Relaxed surfaces of CdMg4Te5 (I4/m)

Miller indices refer to the conventional cell with roughly a = 9.3 Å, c = 5.9 Å. A slab's termination, or an adsorbate's site, needn't be the most stable one. Unless it was free, the lattice is the bulk crystal's, which may come from another functional.

A (310) slab (4 Cd, 16 Mg and 20 Te atoms), relaxed in r2SCAN+rVV10 with the first 20 atoms held:
40
Lattice="5.8435 0 0 2.9217 14.6237 0 0 0 23.2516" pbc="T T F"
Mg 2.922 2.932 10.135
Te 5.843 8.771 10.115
Cd 0 0 10.163
Te 2.922 0 10.163
Te 5.843 2.973 10.16
Te 2.922 5.853 10.212
Mg 5.843 5.878 10.171
Mg 2.922 8.746 10.156
Te 2.922 11.65 10.167
Mg 5.843 11.692 10.192
Te 2.922 2.921 13.039
Mg 2.922 0.028 13.095
Te 5.843 0.003 13.137
Mg 5.843 2.897 13.081
Mg 2.922 5.842 13.116
Te 5.843 5.801 13.092
Te 2.922 8.774 13.088
Cd 5.843 8.774 13.088
Mg 2.922 11.706 13.06
Te 5.843 11.748 13.085
Te 5.843 5.846 7.037
Te 2.922 8.809 7.035
Te 2.922 14.622 7.014
Te 2.922 2.889 7.063
Te 5.843 11.704 7.084
Mg 5.843 2.915 7.332
Cd 2.922 5.853 7.288
Mg 5.843 8.783 7.284
Mg 2.922 11.725 7.331
Mg 5.843 14.594 7.32
Mg 5.843 5.859 15.92
Mg 2.922 8.804 15.932
Mg 5.843 11.672 15.92
Cd 2.922 2.921 15.964
Mg 2.922 14.615 15.968
Te 5.843 2.928 16.214
Te 2.922 5.885 16.188
Te 5.843 8.776 16.237
Te 2.922 11.694 16.168
Te 5.843 14.589 16.216

A (001) slab (4 Cd, 16 Mg and 20 Te atoms), relaxed in r2SCAN+rVV10 with the first 20 atoms held:
40
Lattice="9.2488 0 0 0 9.2488 0 0 0 23.1452" pbc="T T F"
Cd 0 0 10.112
Te 6.429 0.944 10.112
Mg 3.671 1.852 10.112
Te 0.944 2.82 10.112
Mg 7.397 3.671 10.112
Te 4.624 4.624 10.112
Mg 1.852 5.578 10.112
Te 8.305 6.429 10.112
Mg 5.578 7.397 10.112
Te 2.82 8.305 10.112
Te 0 0 13.033
Mg 6.476 0.954 13.033
Te 3.681 1.805 13.033
Mg 0.954 2.772 13.033
Te 7.444 3.681 13.033
Cd 4.624 4.624 13.033
Te 1.805 5.568 13.033
Mg 8.295 6.476 13.033
Te 5.568 7.444 13.033
Mg 2.772 8.295 13.033
Te 0 0 7.033
Te 3.684 1.82 6.997
Te 7.429 3.684 6.997
Te 1.82 5.565 6.997
Te 5.565 7.429 6.997
Cd 4.624 4.624 7.201
Mg 6.477 0.953 7.278
Mg 0.953 2.772 7.278
Mg 8.296 6.477 7.278
Mg 2.772 8.296 7.278
Cd 0 0 15.944
Mg 3.671 1.853 15.867
Mg 7.396 3.671 15.867
Mg 1.853 5.577 15.867
Mg 5.577 7.396 15.867
Te 6.444 0.94 16.148
Te 0.94 2.805 16.148
Te 4.624 4.624 16.112
Te 8.309 6.444 16.148
Te 2.805 8.309 16.148

A (100) slab (6 Cd, 24 Mg and 30 Te atoms), relaxed in r2SCAN+rVV10 with the first 24 atoms held:
60
Lattice="5.8435 0 0 0 18.4977 0 0 0 28.2532" pbc="T T F"
Te 0 4.624 11.814
Cd 2.922 4.624 11.814
Te 0 13.873 11.814
Cd 2.922 13.873 11.814
Te 2.922 1.805 12.758
Mg 0 1.852 12.768
Mg 0 11.101 12.768
Te 2.922 11.053 12.758
Te 0 8.305 13.619
Te 0 17.554 13.619
Mg 2.922 8.295 13.666
Mg 2.922 17.544 13.666
Mg 0 5.578 14.587
Te 2.922 5.568 14.634
Mg 0 14.827 14.587
Te 2.922 14.817 14.634
Te 0 2.82 15.495
Mg 2.922 2.772 15.485
Mg 2.922 12.021 15.485
Te 0 12.069 15.495
Cd 0 0 16.439
Te 2.922 0 16.439
Cd 0 9.249 16.439
Te 2.922 9.249 16.439
Te 2.922 18.239 6.784
Cd 0 18.287 7.229
Te 0 6.369 7.766
Te 0 15.506 7.877
Mg 2.922 15.734 8.141
Mg 2.922 6.235 8.246
Te 2.922 12.895 8.795
Te 2.922 3.579 8.878
Mg 0 3.869 9.077
Mg 0 12.899 9.153
Mg 2.922 0.785 9.5
Te 0 0.983 9.83
Te 0 10.172 9.858
Mg 2.922 10.348 10.039
Mg 0 7.343 10.493
Mg 0 16.579 10.647
Te 2.922 7.52 10.72
Te 2.922 16.713 10.831
Te 0 6.409 17.422
Te 0 15.602 17.534
Mg 2.922 6.543 17.606
Mg 2.922 15.779 17.76
Mg 0 12.774 18.215
Te 2.922 3.641 18.423
Te 2.922 12.95 18.395
Mg 0 3.84 18.753
Mg 2.922 10.223 19.1
Mg 2.922 0.755 19.176
Te 0 1.045 19.375
Te 0 10.228 19.458
Mg 0 16.887 20.007
Mg 0 7.388 20.112
Te 2.922 7.616 20.376
Te 2.922 16.753 20.487
Cd 2.922 4.835 21.025
Te 0 4.883 21.469

A (110) slab (2 Cd, 8 Mg and 10 Te atoms), relaxed in r2SCAN+rVV10 with the first 8 atoms held:
20
Lattice="5.8435 0 0 2.9217 6.5399 0 0 0 26.1738" pbc="T T F"
Te 2.922 1.327 11.069
Mg 5.843 1.286 11.095
Mg 2.922 3.905 12.444
Te 5.843 3.879 12.403
Te 0 0 13.73
Cd 2.922 0 13.73
Mg 5.843 2.635 15.016
Te 2.922 2.661 15.057
Te 2.922 0.239 6.812
Cd 5.843 0.167 7.232
Te 5.843 2.73 8.43
Mg 2.922 2.508 8.49
Mg 5.843 5.458 9.403
Te 2.922 5.18 9.664
Te 5.843 5.255 16.594
Mg 2.922 5.005 16.824
Mg 2.922 1.441 17.627
Te 5.843 1.19 17.663
Mg 5.843 3.641 18.862
Te 2.922 3.661 19.375

A (310) slab (6 Cd, 24 Mg and 30 Te atoms), relaxed in r2SCAN+rVV10 with the first 20 atoms held:
60
Lattice="5.8435 0 0 2.9217 14.6237 0 0 0 29.1011" pbc="T T F"
Te 2.922 2.921 13.039
Mg 2.922 0.028 13.095
Te 5.843 0.003 13.137
Mg 5.843 2.897 13.081
Mg 2.922 5.842 13.116
Te 5.843 5.801 13.092
Te 2.922 8.774 13.088
Cd 5.843 8.774 13.088
Mg 2.922 11.706 13.06
Te 5.843 11.748 13.085
Cd 2.922 2.925 16.013
Te 5.843 2.925 16.013
Te 2.922 5.898 16.009
Mg 5.843 5.857 15.985
Mg 2.922 8.802 16.02
Te 2.922 11.696 15.964
Mg 5.843 11.671 16.006
Mg 2.922 14.617 16.041
Te 5.843 14.575 16.016
Te 5.843 8.778 16.062
Te 2.922 14.62 6.793
Te 2.922 2.882 6.939
Te 5.843 5.844 6.874
Te 2.922 8.814 6.871
Te 5.843 11.713 6.966
Cd 2.922 5.854 7.245
Mg 5.843 8.783 7.221
Mg 5.843 2.925 7.261
Mg 2.922 11.718 7.277
Mg 5.843 14.599 7.266
Cd 5.843 0.003 9.781
Mg 2.922 2.931 9.93
Mg 5.843 5.866 9.892
Mg 2.922 8.759 9.87
Te 5.843 8.765 10.044
Mg 5.843 11.692 9.976
Te 2.922 -0.001 10.113
Te 5.843 2.963 10.094
Te 2.922 5.86 10.144
Te 2.922 11.664 10.111
Te 5.843 0.035 18.99
Te 5.843 5.839 18.957
Te 2.922 8.736 19.007
Te 5.843 11.7 18.988
Mg 2.922 0.007 19.125
Te 2.922 2.934 19.057
Mg 5.843 2.94 19.231
Mg 2.922 5.833 19.209
Mg 5.843 8.768 19.171
Cd 2.922 11.696 19.32
Mg 2.922 8.774 21.84
Mg 5.843 11.723 21.835
Mg 2.922 14.604 21.824
Mg 2.922 2.915 21.88
Cd 5.843 5.845 21.856
Te 5.843 14.61 22.135
Te 5.843 2.885 22.23
Te 2.922 5.855 22.227
Te 5.843 8.817 22.162
Te 2.922 11.702 22.308

A (001) slab (6 Cd, 24 Mg and 30 Te atoms), relaxed in r2SCAN+rVV10 with the first 20 atoms held:
60
Lattice="9.2488 0 0 0 9.2488 0 0 0 28.9887" pbc="T T F"
Te 0 0 13.033
Mg 6.476 0.954 13.033
Te 3.681 1.805 13.033
Mg 0.954 2.772 13.033
Te 7.444 3.681 13.033
Cd 4.624 4.624 13.033
Te 1.805 5.568 13.033
Mg 8.295 6.476 13.033
Te 5.568 7.444 13.033
Mg 2.772 8.295 13.033
Cd 0 0 15.955
Te 6.429 0.944 15.955
Mg 3.671 1.852 15.955
Te 0.944 2.82 15.955
Mg 7.397 3.671 15.955
Te 4.624 4.624 15.955
Mg 1.852 5.578 15.955
Te 8.305 6.429 15.955
Mg 5.578 7.397 15.955
Te 2.82 8.305 15.955
Te 0 0 6.821
Te 3.684 1.816 6.859
Te 7.432 3.684 6.859
Te 1.816 5.565 6.859
Te 5.565 7.432 6.859
Mg 6.482 0.952 7.221
Mg 0.952 2.767 7.221
Cd 4.624 4.624 7.164
Mg 8.297 6.482 7.221
Mg 2.767 8.297 7.221
Cd 0 0 9.816
Mg 3.676 1.856 9.862
Mg 7.393 3.676 9.862
Mg 1.856 5.572 9.862
Mg 5.572 7.393 9.862
Te 6.435 0.939 10.054
Te 0.939 2.814 10.054
Te 4.624 4.624 10.051
Te 8.31 6.435 10.054
Te 2.814 8.31 10.054
Te 0 0 18.938
Te 3.686 1.811 18.934
Te 7.438 3.686 18.934
Te 1.811 5.563 18.934
Te 5.563 7.438 18.934
Mg 6.48 0.948 19.127
Mg 0.948 2.769 19.127
Mg 8.301 6.48 19.127
Mg 2.769 8.301 19.127
Cd 4.624 4.624 19.172
Cd 0 0 21.824
Mg 3.672 1.858 21.767
Mg 7.391 3.672 21.767
Mg 1.858 5.576 21.767
Mg 5.576 7.391 21.767
Te 6.441 0.94 22.13
Te 0.94 2.808 22.13
Te 8.308 6.441 22.13
Te 2.808 8.308 22.13
Te 4.624 4.624 22.168
